Relaxed structures: C2/m MnPS3(001) on Pna21 ZnSiN2(100)

2 cells of MnPS3(001) on 2 of ZnSiN2(100), with [100] along [010]; the film is strained by +3.6% and −3.8% in the plane and +0.1% along its normal. The learned potential PET-MAD placed the film on the substrate, for up to three pairs of terminations. DFT then relaxed up to 6 Å on each side of the interface, with the rest of the substrate held and the rest of the film rigid, and the same atoms of each slab alone.

The interface (12 Mn, 56 N, 12 P, 36 S, 28 Si and 28 Zn atoms), relaxed in r2SCAN+rVV10:
172
Lattice="0 6.2443 0 -10.0373 0 0 0 0 50.4" pbc="T T F"
N -9.549 5.348 7.378
N -4.53 5.348 7.378
Zn -7.686 5.465 7.614
Zn -2.667 5.465 7.614
N -9.266 2.506 7.688
N -4.248 2.506 7.688
Si -7.652 2.41 7.937
Si -2.633 2.41 7.937
Zn -5.02 0.754 8.206
Zn -0.002 0.754 8.206
N -6.741 3.793 8.156
N -1.723 3.793 8.156
Si -10 3.984 8.231
Si -4.982 3.984 8.231
N -7.02 0.945 8.498
N -2.002 0.945 8.498
N -9.576 4.049 9.982
N -4.557 4.049 9.982
Si -7.542 0.767 10.199
Si -2.523 0.767 10.199
Zn -7.548 3.928 10.181
Zn -2.53 3.928 10.181
N -9.261 0.621 10.263
N -4.242 0.621 10.263
N -6.748 5.623 10.836
N -1.73 5.623 10.836
Si -10.021 5.458 10.909
Si -5.003 5.458 10.909
Zn -10.026 2.342 10.96
Zn -5.007 2.342 10.96
N -7.044 2.179 11.097
N -2.026 2.179 11.097
N -9.561 5.296 12.591
N -4.543 5.296 12.591
Zn -7.528 5.467 12.718
Zn -2.509 5.467 12.718
Si -7.531 2.341 12.775
Si -2.513 2.341 12.775
N -9.267 2.505 12.863
N -4.248 2.505 12.863
N -6.757 3.739 13.446
N -1.739 3.739 13.446
Si -5.022 3.903 13.534
Si -0.003 3.903 13.534
Zn -5.018 0.777 13.591
Zn 0 0.777 13.591
N -7.052 0.948 13.718
N -2.033 0.948 13.718
N -9.561 4.071 15.206
N -4.543 4.071 15.206
Zn -7.528 3.899 15.332
Zn -2.509 3.899 15.332
Si -7.531 0.781 15.389
Si -2.513 0.781 15.389
N -9.267 0.617 15.478
N -4.248 0.617 15.478
Si -5.022 5.463 16.149
Si -0.003 5.463 16.149
N -6.757 5.627 16.06
N -1.739 5.627 16.06
Zn -5.018 2.345 16.205
Zn 0 2.345 16.205
N -7.052 2.174 16.332
N -2.033 2.174 16.332
N -9.561 5.296 17.82
N -4.543 5.296 17.82
Zn -7.528 5.467 17.947
Zn -2.509 5.467 17.947
Si -7.531 2.341 18.003
Si -2.513 2.341 18.003
N -9.267 2.505 18.092
N -4.248 2.505 18.092
N -6.757 3.739 18.675
N -1.739 3.739 18.675
Zn -5.018 0.777 18.82
Zn 0 0.777 18.82
Si -5.022 3.903 18.763
Si -0.003 3.903 18.763
N -7.052 0.948 18.947
N -2.033 0.948 18.947
N -9.557 4.065 20.445
N -4.541 4.065 20.443
Si -7.519 0.782 20.63
Si -2.499 0.785 20.628
Zn -7.52 3.901 20.584
Zn -2.504 3.906 20.579
N -9.262 0.62 20.708
N -4.243 0.619 20.704
N -6.753 5.624 21.285
N -1.734 5.626 21.279
Zn -5.043 2.313 21.373
Zn -0.025 2.315 21.376
Si -5.032 5.475 21.351
Si -0.015 5.474 21.354
N -2.05 2.195 21.549
N -7.071 2.185 21.561
N -4.509 5.292 23.046
N -9.532 5.29 23.052
Si -7.49 2.262 23.307
Si -2.471 2.264 23.296
Zn -7.521 5.483 23.321
Zn -2.5 5.493 23.311
N -9.244 2.449 23.397
N -4.23 2.441 23.366
Si -5.125 3.828 23.631
Si -0.117 3.831 23.644
N -6.746 3.735 23.838
N -1.742 3.74 23.845
Zn -5.133 0.753 24.01
Zn -0.121 0.761 24.012
N -2.01 0.903 24.15
N -7.033 0.895 24.173
S -8.881 5.872 26.689
S -5.446 5.878 26.712
S -7.175 2.665 26.796
S -3.822 2.731 26.787
S -0.452 2.726 26.824
S -2.148 5.689 26.763
P -7.173 0.653 27.115
P -2.143 3.731 27.31
Mn -3.773 0.59 28.4
Mn -0.515 0.583 28.4
Mn -8.812 3.709 28.438
Mn -5.515 3.707 28.415
P -7.167 0.609 29.354
P -2.149 3.725 29.507
S -7.161 4.894 29.944
S -8.83 1.587 29.968
S -5.502 1.596 29.957
S -2.147 1.745 30.021
S -3.823 4.737 30.023
S -0.478 4.74 30.03
S -7.166 0.5 33.249
S -3.778 0.578 33.241
S -0.517 0.578 33.241
S -2.147 3.622 33.249
S -8.797 3.7 33.241
S -5.535 3.7 33.241
P -2.147 1.59 33.762
P -7.166 4.712 33.762
Mn -8.843 1.593 34.86
Mn -5.489 1.593 34.86
Mn -3.825 4.715 34.86
Mn -0.47 4.715 34.86
P -2.147 1.596 35.959
P -7.166 4.718 35.959
S -3.778 2.608 36.479
S -0.517 2.608 36.479
S -7.166 2.686 36.471
S -8.797 5.73 36.479
S -5.535 5.73 36.479
S -2.147 5.808 36.471
S -8.797 1.641 39.747
S -5.535 1.641 39.747
S -3.778 4.763 39.747
S -0.517 4.763 39.747
S -2.147 1.563 39.754
S -7.166 4.685 39.754
P -7.166 2.653 40.267
P -2.147 5.775 40.267
Mn -3.825 2.656 41.366
Mn -0.47 2.656 41.366
Mn -8.843 5.778 41.366
Mn -5.489 5.778 41.366
P -7.166 2.659 42.464
P -2.147 5.781 42.464
S -3.778 0.549 42.985
S -0.517 0.549 42.985
S -7.166 0.627 42.977
S -8.797 3.671 42.985
S -5.535 3.671 42.985
S -2.147 3.749 42.977

The strained slab of C2/m MnPS3(001) alone (12 Mn, 12 P and 36 S atoms), relaxed in r2SCAN+rVV10:
60
Lattice="0 6.2443 0 -10.0373 0 0 0 0 30.24" pbc="T T F"
S -7.168 2.576 6.999
S -3.821 2.716 6.992
S -0.478 2.717 6.992
S -2.149 5.698 6.999
S -8.839 5.839 6.993
S -5.495 5.838 6.992
P -7.167 0.601 7.52
P -2.15 3.723 7.519
Mn -3.801 0.605 8.614
Mn -0.497 0.605 8.614
Mn -8.82 3.727 8.615
Mn -5.515 3.726 8.615
P -7.167 0.616 9.718
P -2.15 3.739 9.717
S -8.842 1.621 10.239
S -5.492 1.621 10.24
S -2.15 1.759 10.227
S -3.824 4.743 10.239
S -0.475 4.743 10.238
S -7.167 4.88 10.227
S -7.168 0.574 13.509
S -3.78 0.652 13.501
S -0.518 0.652 13.501
S -2.149 3.696 13.509
S -8.798 3.774 13.501
S -5.537 3.774 13.501
P -2.149 1.664 14.021
P -7.168 4.786 14.021
Mn -8.845 1.667 15.12
Mn -5.491 1.667 15.12
Mn -3.826 4.789 15.12
Mn -0.472 4.789 15.12
P -2.149 1.67 16.219
P -7.168 4.792 16.219
S -3.78 2.682 16.739
S -0.518 2.682 16.739
S -7.168 2.76 16.731
S -8.798 5.804 16.739
S -5.537 5.804 16.739
S -2.149 5.882 16.731
S -2.149 1.637 20.014
S -8.798 1.715 20.006
S -5.537 1.715 20.006
S -7.168 4.759 20.014
S -3.78 4.837 20.006
S -0.518 4.837 20.006
P -7.168 2.727 20.527
P -2.149 5.849 20.527
Mn -3.826 2.73 21.626
Mn -0.472 2.73 21.626
Mn -8.845 5.852 21.626
Mn -5.491 5.852 21.626
P -7.168 2.733 22.724
P -2.149 5.855 22.724
S -3.78 0.623 23.245
S -0.518 0.623 23.245
S -7.168 0.701 23.237
S -8.798 3.745 23.245
S -5.537 3.745 23.245
S -2.149 3.823 23.237
